Relaxed structures: P63/mmc Ti3Al(10-10) on Fm-3m CaO(100)

3 cells of Ti3Al(10-10) on 7 of CaO(100), with [1-21-3] along [01-3]; the film is strained by +2.9% and −1.9% in the plane and −0.2% along its normal. The learned potential PET-MAD placed the film on the substrate, for up to three pairs of terminations. DFT then relaxed up to 6 Å on each side of the interface, with the rest of the substrate held and the rest of the film rigid, and the same atoms of each slab alone.

The interface (18 Al, 56 Ca, 56 O and 54 Ti atoms), relaxed in r2SCAN+rVV10:
184
Lattice="3.3892 6.7783 0 -10.1675 3.3892 0 0 0 46.08" pbc="T T F"
Ca -1.694 1.692 6.899
O -6.779 3.386 6.93
O -3.39 3.386 6.93
O -0.001 3.386 6.93
Ca -8.472 5.081 6.899
Ca -5.083 5.081 6.899
Ca -1.694 5.081 6.899
Ca 1.696 5.081 6.899
O -6.779 6.775 6.93
O -3.39 6.775 6.93
O -0.001 6.775 6.93
O 3.389 6.775 6.93
Ca -5.083 8.47 6.899
Ca -1.694 8.47 6.899
O -5.085 1.694 9.274
O -1.695 1.694 9.274
Ca -6.778 3.388 9.264
Ca -3.389 3.388 9.264
Ca 0.001 3.388 9.264
O -8.474 5.084 9.274
O -5.085 5.084 9.274
O -1.695 5.084 9.274
O 1.694 5.084 9.274
Ca -6.778 6.777 9.264
Ca -3.389 6.777 9.264
Ca 0.001 6.777 9.264
Ca 3.39 6.777 9.264
O -5.085 8.473 9.274
O 0 0 11.656
Ca -5.084 1.695 11.656
Ca -1.695 1.695 11.656
O -6.778 3.389 11.656
O -3.389 3.389 11.656
O 0 3.389 11.656
Ca -8.473 5.084 11.656
Ca -5.084 5.084 11.656
Ca -1.695 5.084 11.656
Ca 1.695 5.084 11.656
O -6.778 6.778 11.656
O -3.389 6.778 11.656
O 0 6.778 11.656
Ca -5.084 8.473 11.656
Ca 0 0 14.053
O -5.084 1.695 14.053
O -1.695 1.695 14.053
Ca -6.778 3.389 14.053
Ca -3.389 3.389 14.053
Ca 0 3.389 14.053
O -8.473 5.084 14.053
O -5.084 5.084 14.053
O -1.695 5.084 14.053
O 1.695 5.084 14.053
Ca -6.778 6.778 14.053
Ca -3.389 6.778 14.053
Ca 0 6.778 14.053
O -5.084 8.473 14.053
O 0 0 16.449
Ca -5.084 1.695 16.449
Ca -1.695 1.695 16.449
O -6.778 3.389 16.449
O -3.389 3.389 16.449
O 0 3.389 16.449
Ca -8.473 5.084 16.449
Ca -5.084 5.084 16.449
Ca -1.695 5.084 16.449
Ca 1.695 5.084 16.449
O -6.778 6.778 16.449
O -3.389 6.778 16.449
O 0 6.778 16.449
Ca -5.084 8.473 16.449
Ca 0 0 18.846
O -5.084 1.695 18.846
O -1.695 1.695 18.846
Ca -6.778 3.389 18.846
Ca -3.389 3.389 18.846
Ca 0 3.389 18.846
O -8.473 5.084 18.846
O -5.084 5.084 18.846
O -1.695 5.084 18.846
O 1.695 5.084 18.846
Ca -6.778 6.778 18.846
Ca -3.389 6.778 18.846
Ca 0 6.778 18.846
O -5.084 8.473 18.846
Ca -1.694 5.084 21.149
Ca -5.079 1.732 21.17
Ca -1.699 1.659 21.172
O 0.041 3.347 21.238
O -3.411 3.432 21.173
O 0.023 6.736 21.173
O -3.43 6.822 21.236
O -6.789 3.448 21.312
Ca 1.675 5.048 21.262
Ca -8.486 5.056 21.321
Ca -5.064 5.121 21.262
Ca -5.07 8.502 21.321
O -6.767 10.111 21.313
O -6.778 6.779 21.393
O -1.694 5.085 23.327
O -1.774 1.616 23.368
O -5.006 1.775 23.365
Ca -3.292 3.383 23.542
Ca -0.098 6.786 23.541
Ca -3.138 6.841 23.648
Ca -0.251 3.33 23.651
Ca -6.554 3.383 23.824
Ca -6.777 6.78 23.806
Ca 3.168 6.788 23.824
O 1.534 4.926 23.908
O -4.922 5.246 23.907
O -8.524 5.04 23.958
O -5.031 8.522 23.957
Ti 1.223 4.698 25.881
Ti -8.568 4.885 25.916
Ti -4.608 5.478 25.88
Ti -4.985 8.679 25.915
Ti -3.776 2.979 26.499
Ti 0.4 7.206 26.494
Al -1.006 2.386 26.815
Al -2.373 7.797 26.812
Ti -1.69 5.092 26.881
Al -6.775 6.783 26.994
Ti -6.301 3.805 27.089
Ti 2.919 6.373 27.089
Ti 1.15 2.837 28.5
Ti -4.529 7.343 28.499
Al -8.469 3.396 28.601
Al -3.969 4.564 28.6
Al 0.588 5.618 28.598
Ti -3.383 1.702 28.693
Ti -0.829 0.84 29.441
Ti -5.939 2.563 29.441
Ti -1.395 3.745 29.393
Ti -6.535 5.319 29.428
Ti -1.985 6.438 29.393
Ti -7.013 8.251 29.428
Ti -3.652 3.149 31.096
Ti 0.867 4.278 31.096
Ti -8.765 4.771 31.097
Ti -4.246 5.901 31.097
Ti 0.273 7.031 31.097
Ti -4.782 8.797 31.096
Ti -1.125 2.266 31.934
Al -6.209 3.961 31.907
Al -1.69 5.09 31.907
Al 2.829 6.22 31.907
Ti -6.774 6.785 31.934
Ti -2.255 7.915 31.934
Ti -8.468 3.395 33.53
Ti -3.949 4.524 33.53
Ti 0.57 5.654 33.53
Al -3.384 1.7 33.557
Al 1.135 2.83 33.557
Al -4.513 7.349 33.557
Ti -0.828 0.891 34.368
Ti -5.941 2.513 34.368
Ti -1.422 3.643 34.368
Ti -6.476 5.41 34.368
Ti -1.957 6.539 34.368
Ti -7.071 8.162 34.368
Ti -3.684 3.081 36.063
Ti 0.835 4.211 36.063
Ti -8.736 4.838 36.061
Ti -4.218 5.968 36.061
Ti 0.301 7.098 36.061
Ti -4.814 8.73 36.063
Al -1.128 2.266 36.822
Al -6.777 6.785 36.822
Al -2.258 7.915 36.822
Ti -6.212 3.959 36.904
Ti -1.693 5.089 36.904
Ti 2.826 6.219 36.904
Ti -3.385 1.701 38.439
Ti 1.134 2.83 38.439
Ti -4.515 7.349 38.439
Al -8.472 3.396 38.55
Al -3.953 4.525 38.55
Al 0.566 5.655 38.55
Ti -0.873 0.914 39.199
Ti -5.905 2.486 39.198
Ti -1.386 3.616 39.198
Ti -6.521 5.433 39.199
Ti -2.003 6.563 39.199
Ti -7.034 8.135 39.198

The strained slab of P63/mmc Ti3Al(10-10) alone (18 Al and 54 Ti atoms), relaxed in r2SCAN+rVV10:
72
Lattice="3.3892 6.7783 0 -10.1675 3.3892 0 0 0 26.88" pbc="T T F"
Ti -3.689 3.2 6.958
Ti 0.83 4.33 6.958
Ti -8.729 4.736 6.957
Ti -4.21 5.866 6.957
Ti 0.309 6.996 6.957
Ti -4.818 8.849 6.958
Al -1.125 2.274 7.596
Al -6.774 6.793 7.596
Al -2.255 7.923 7.596
Ti -6.209 3.968 7.75
Ti -1.69 5.098 7.75
Ti 2.829 6.228 7.75
Ti -3.385 1.709 9.238
Ti 1.133 2.838 9.238
Ti -4.515 7.357 9.238
Al -8.468 3.404 9.333
Al -3.949 4.533 9.333
Al 0.57 5.663 9.333
Ti -0.854 0.821 10.119
Ti -5.915 2.598 10.119
Ti -1.396 3.727 10.119
Ti -6.503 5.34 10.119
Ti -1.984 6.469 10.119
Ti -7.044 8.246 10.119
Ti -3.65 3.156 11.804
Ti 0.869 4.285 11.804
Ti -8.764 4.779 11.805
Ti -4.245 5.908 11.805
Ti 0.274 7.038 11.805
Ti -4.78 8.804 11.804
Ti -1.124 2.273 12.643
Al -6.208 3.968 12.616
Al -1.689 5.098 12.616
Al 2.83 6.227 12.616
Ti -6.773 6.792 12.643
Ti -2.254 7.922 12.643
Ti -8.466 3.402 14.239
Ti -3.947 4.532 14.239
Ti 0.572 5.661 14.239
Al -3.382 1.707 14.265
Al 1.137 2.837 14.265
Al -4.512 7.356 14.265
Ti -0.826 0.898 15.076
Ti -5.939 2.52 15.076
Ti -1.42 3.65 15.076
Ti -6.475 5.417 15.076
Ti -1.956 6.546 15.076
Ti -7.069 8.169 15.076
Ti -3.683 3.088 16.771
Ti 0.836 4.218 16.771
Ti -8.735 4.845 16.77
Ti -4.216 5.975 16.77
Ti 0.303 7.105 16.77
Ti -4.813 8.737 16.771
Al -1.127 2.273 17.531
Al -6.775 6.792 17.531
Al -2.256 7.922 17.531
Ti -6.21 3.966 17.613
Ti -1.691 5.096 17.613
Ti 2.828 6.226 17.613
Ti -3.384 1.708 19.148
Ti 1.135 2.838 19.148
Ti -4.514 7.357 19.148
Al -8.47 3.403 19.258
Al -3.951 4.532 19.258
Al 0.568 5.662 19.258
Ti -0.871 0.921 19.908
Ti -5.903 2.494 19.906
Ti -1.384 3.623 19.906
Ti -6.52 5.44 19.908
Ti -2.001 6.57 19.908
Ti -7.033 8.142 19.906

The interface (18 Al, 56 Ca, 56 O and 54 Ti atoms), relaxed in r2SCAN+rVV10:
184
Lattice="3.3892 6.7783 0 -10.1675 3.3892 0 0 0 46.08" pbc="T T F"
Ca -1.694 1.692 6.766
O -6.779 3.386 6.797
O -3.39 3.386 6.797
O -0.001 3.386 6.797
Ca -8.472 5.081 6.766
Ca -5.083 5.081 6.766
Ca -1.694 5.081 6.766
Ca 1.696 5.081 6.766
O -6.779 6.775 6.797
O -3.39 6.775 6.797
O -0.001 6.775 6.797
O 3.389 6.775 6.797
Ca -5.083 8.47 6.766
Ca -1.694 8.47 6.766
O -5.085 1.694 9.142
O -1.695 1.694 9.142
Ca -6.778 3.388 9.132
Ca -3.389 3.388 9.132
Ca 0.001 3.388 9.132
O -8.474 5.084 9.142
O -5.085 5.084 9.142
O -1.695 5.084 9.142
O 1.694 5.084 9.142
Ca -6.778 6.777 9.132
Ca -3.389 6.777 9.132
Ca 0.001 6.777 9.132
Ca 3.39 6.777 9.132
O -5.085 8.473 9.142
O 0 0 11.524
Ca -5.084 1.695 11.524
Ca -1.695 1.695 11.524
O -6.778 3.389 11.524
O -3.389 3.389 11.524
O 0 3.389 11.524
Ca -8.473 5.084 11.524
Ca -5.084 5.084 11.524
Ca -1.695 5.084 11.524
Ca 1.695 5.084 11.524
O -6.778 6.778 11.524
O -3.389 6.778 11.524
O 0 6.778 11.524
Ca -5.084 8.473 11.524
Ca 0 0 13.92
O -5.084 1.695 13.92
O -1.695 1.695 13.92
Ca -6.778 3.389 13.92
Ca -3.389 3.389 13.92
Ca 0 3.389 13.92
O -8.473 5.084 13.92
O -5.084 5.084 13.92
O -1.695 5.084 13.92
O 1.695 5.084 13.92
Ca -6.778 6.778 13.92
Ca -3.389 6.778 13.92
Ca 0 6.778 13.92
O -5.084 8.473 13.92
O 0 0 16.317
Ca -5.084 1.695 16.317
Ca -1.695 1.695 16.317
O -6.778 3.389 16.317
O -3.389 3.389 16.317
O 0 3.389 16.317
Ca -8.473 5.084 16.317
Ca -5.084 5.084 16.317
Ca -1.695 5.084 16.317
Ca 1.695 5.084 16.317
O -6.778 6.778 16.317
O -3.389 6.778 16.317
O 0 6.778 16.317
Ca -5.084 8.473 16.317
Ca 0 0 18.713
O -5.084 1.695 18.713
O -1.695 1.695 18.713
Ca -6.778 3.389 18.713
Ca -3.389 3.389 18.713
Ca 0 3.389 18.713
O -8.473 5.084 18.713
O -5.084 5.084 18.713
O -1.695 5.084 18.713
O 1.695 5.084 18.713
Ca -6.778 6.778 18.713
Ca -3.389 6.778 18.713
Ca 0 6.778 18.713
O -5.084 8.473 18.713
O -6.778 3.389 21.04
Ca -5.078 5.074 21.043
Ca -5.09 8.483 21.043
O -3.337 3.374 21.133
Ca -8.47 5.101 21.065
Ca -1.697 5.068 21.132
Ca 1.698 5.099 21.132
O -3.36 6.741 21.07
O -6.808 6.815 21.07
O 3.338 6.793 21.133
Ca -1.697 8.455 21.065
Ca -1.694 1.695 21.184
O -0.02 3.426 21.216
O 0.02 6.741 21.216
O -8.432 5.094 23.282
O -5.081 5.08 23.264
O -5.086 8.477 23.265
O -1.735 8.463 23.281
Ca -6.778 3.389 23.411
Ca -6.661 6.705 23.462
Ca -3.505 6.852 23.461
Ca -9.955 3.407 23.564
Ca -3.601 3.371 23.563
Ca 0.135 3.285 23.701
Ca -0.134 6.882 23.701
O -1.695 1.695 23.825
O -1.778 5.01 23.882
O 1.778 5.157 23.881
Al -1.696 1.694 25.789
Ti -1.972 4.886 25.782
Ti 1.971 5.282 25.782
Al -7.438 6.126 26.374
Al -2.734 7.429 26.375
Ti -6.779 3.389 26.671
Ti -4.745 5.411 26.917
Ti -5.428 8.143 26.916
Ti -4.232 2.612 27.086
Ti 0.183 3.603 27.093
Ti -9.331 4.164 27.087
Ti -0.185 6.564 27.092
Ti -2.025 3.084 28.647
Ti 2.018 7.082 28.65
Ti -2.516 5.875 28.685
Ti -7.658 7.681 28.686
Ti -7.048 4.912 28.759
Ti -3.127 8.643 28.758
Al 0.533 2.26 29.499
Ti -4.538 3.927 29.513
Ti -0.003 5.083 29.541
Al -5.087 6.777 29.451
Al -0.54 7.906 29.499
Ti -5.637 9.629 29.514
Ti -1.698 1.693 31.124
Ti -7.347 6.212 31.124
Ti -2.828 7.342 31.124
Al -6.781 3.388 31.15
Al -2.262 4.517 31.15
Al 2.256 5.647 31.15
Ti -4.225 2.578 31.961
Ti 0.293 3.708 31.961
Ti -9.339 4.2 31.961
Ti -4.82 5.33 31.961
Ti -0.301 6.46 31.961
Ti -5.355 8.226 31.961
Ti -1.966 3.141 33.648
Ti -7.079 4.764 33.649
Ti -2.56 5.894 33.649
Ti 1.959 7.024 33.649
Ti -7.615 7.66 33.648
Ti -3.096 8.79 33.648
Ti 0.56 2.259 34.486
Al -4.523 3.954 34.459
Al -0.004 5.083 34.459
Ti -5.088 6.778 34.486
Ti -0.569 7.907 34.486
Al -5.653 9.602 34.459
Al -1.701 1.696 36.096
Ti -6.783 3.39 36.086
Ti -2.264 4.52 36.086
Ti 2.254 5.649 36.086
Al -7.35 6.215 36.096
Al -2.831 7.344 36.096
Ti -4.274 2.531 36.93
Ti 0.245 3.661 36.93
Ti -9.293 4.25 36.929
Ti -4.774 5.38 36.929
Ti -0.255 6.51 36.929
Ti -5.404 8.18 36.93
Ti -2.02 3.063 38.563
Ti -7.023 4.836 38.559
Ti -2.504 5.966 38.559
Ti 2.015 7.096 38.559
Ti -7.668 7.582 38.563
Ti -3.149 8.712 38.563
Al 0.558 2.259 39.37
Ti -4.526 3.957 39.392
Ti -0.007 5.087 39.392
Al -5.091 6.778 39.37
Al -0.572 7.908 39.37
Ti -5.656 9.606 39.392

The strained slab of P63/mmc Ti3Al(10-10) alone (18 Al and 54 Ti atoms), relaxed in r2SCAN+rVV10:
72
Lattice="3.3892 6.7783 0 -10.1675 3.3892 0 0 0 26.88" pbc="T T F"
Ti -6.788 3.385 6.838
Ti -2.269 4.514 6.838
Ti 2.25 5.644 6.838
Al -1.703 1.692 6.863
Al -7.351 6.211 6.863
Al -2.832 7.341 6.863
Ti -4.297 2.52 7.676
Ti 0.222 3.65 7.676
Ti -9.274 4.251 7.679
Ti -4.755 5.381 7.679
Ti -0.236 6.511 7.679
Ti -5.427 8.169 7.677
Ti -2.023 3.082 9.34
Ti -7.028 4.825 9.341
Ti -2.509 5.955 9.341
Ti 2.01 7.084 9.341
Ti -7.672 7.6 9.34
Ti -3.153 8.73 9.341
Al 0.558 2.259 10.116
Al -5.09 6.778 10.116
Al -0.572 7.908 10.116
Ti -4.525 3.955 10.169
Ti -0.006 5.084 10.169
Ti -5.655 9.603 10.169
Ti -1.701 1.693 11.756
Al -6.784 3.388 11.783
Al -2.265 4.518 11.783
Al 2.254 5.647 11.783
Ti -7.35 6.212 11.756
Ti -2.831 7.342 11.756
Ti -4.228 2.578 12.594
Ti 0.291 3.708 12.594
Ti -9.342 4.2 12.594
Ti -4.823 5.33 12.594
Ti -0.304 6.46 12.594
Ti -5.358 8.227 12.594
Ti -1.969 3.142 14.28
Ti -7.082 4.764 14.282
Ti -2.563 5.894 14.282
Ti 1.956 7.024 14.282
Ti -7.617 7.66 14.28
Ti -3.099 8.79 14.28
Ti 0.558 2.259 15.119
Al -4.526 3.954 15.092
Al -0.007 5.083 15.092
Ti -5.091 6.778 15.119
Ti -0.572 7.908 15.119
Al -5.656 9.602 15.092
Al -1.704 1.696 16.729
Ti -6.786 3.39 16.718
Ti -2.267 4.52 16.718
Ti 2.252 5.65 16.718
Al -7.353 6.215 16.729
Al -2.834 7.345 16.729
Ti -4.277 2.531 17.562
Ti 0.242 3.661 17.562
Ti -9.296 4.251 17.562
Ti -4.777 5.38 17.562
Ti -0.258 6.51 17.562
Ti -5.406 8.18 17.562
Ti -2.023 3.064 19.196
Ti -7.026 4.837 19.192
Ti -2.507 5.966 19.192
Ti 2.012 7.096 19.192
Ti -7.671 7.583 19.196
Ti -3.152 8.712 19.196
Al 0.555 2.26 20.003
Ti -4.529 3.958 20.025
Ti -0.01 5.087 20.025
Al -5.094 6.779 20.003
Al -0.575 7.908 20.003
Ti -5.659 9.606 20.025
